Relaxed structures: Im-3m Na(110) on I4/m Nb5Te4(100)

3 cells of Na(110) on 1 of Nb5Te4(100), with [1-1-1] along [001]; the film is strained by +1.7% and +0.9% in the plane and −0.8% along its normal. The learned potential PET-MAD placed the film on the substrate, for up to three pairs of terminations. DFT then relaxed up to 6 Å on each side of the interface, with the rest of the substrate held and the rest of the film rigid, and the same atoms of each slab alone.

The interface (Na12Nb15Te12), relaxed in r2SCAN+rVV10:
39
Lattice="3.6846 0 0 0 10.3364 0 0 0 40.32" pbc="T T F"
Te 0.001 9.508 6.955
Nb 1.839 0.827 8.514
Nb 1.842 8.684 9.061
Te 0 2.81 9.57
Nb 3.684 0.001 10.489
Te 3.683 7.383 10.852
Nb 1.843 1.941 11.585
Nb 1.843 9.048 12.289
Te 1.843 4.548 12.551
Te 0 0.628 13.302
Nb 0 6.403 13.576
Nb 0 3.223 14.286
Te 1.842 8.117 14.893
Nb 1.842 5.168 15.521
Te 1.842 2.219 16.149
Nb 0 7.113 16.756
Nb 0 3.933 17.466
Te 0.001 9.729 17.664
Te 1.842 5.815 18.491
Nb 1.843 1.285 18.731
Nb 1.843 8.424 19.417
Te 0 2.98 20.148
Nb 0.002 10.334 20.553
Te 0.002 7.485 21.456
Nb 1.842 1.651 21.914
Nb 1.845 9.488 22.516
Na 3.656 4.172 23.4
Te 0 0.907 23.98
Na 0.058 7.225 24.594
Na 1.826 9.776 26.018
Na 1.867 5.034 27.006
Na 0.115 1.956 27.402
Na 3.489 7.983 28.108
Na 3.438 3.073 30.608
Na 0.981 6.519 30.608
Na 2.209 9.964 30.608
Na 0.981 1.355 33.54
Na 2.209 4.8 33.54
Na 3.438 8.245 33.54

The strained slab of Im-3m Na(110) alone (Na12), relaxed in r2SCAN+rVV10:
12
Lattice="3.6846 0 0 0 10.3364 0 0 0 22.4" pbc="T T F"
Na 3.36 3.041 6.822
Na 0.904 6.493 6.824
Na 2.111 9.944 6.824
Na 0.906 1.338 9.718
Na 2.14 4.78 9.711
Na 3.357 8.23 9.709
Na 3.359 3.063 12.646
Na 0.903 6.509 12.646
Na 2.131 9.954 12.646
Na 0.903 1.345 15.578
Na 2.131 4.79 15.578
Na 3.359 8.236 15.578
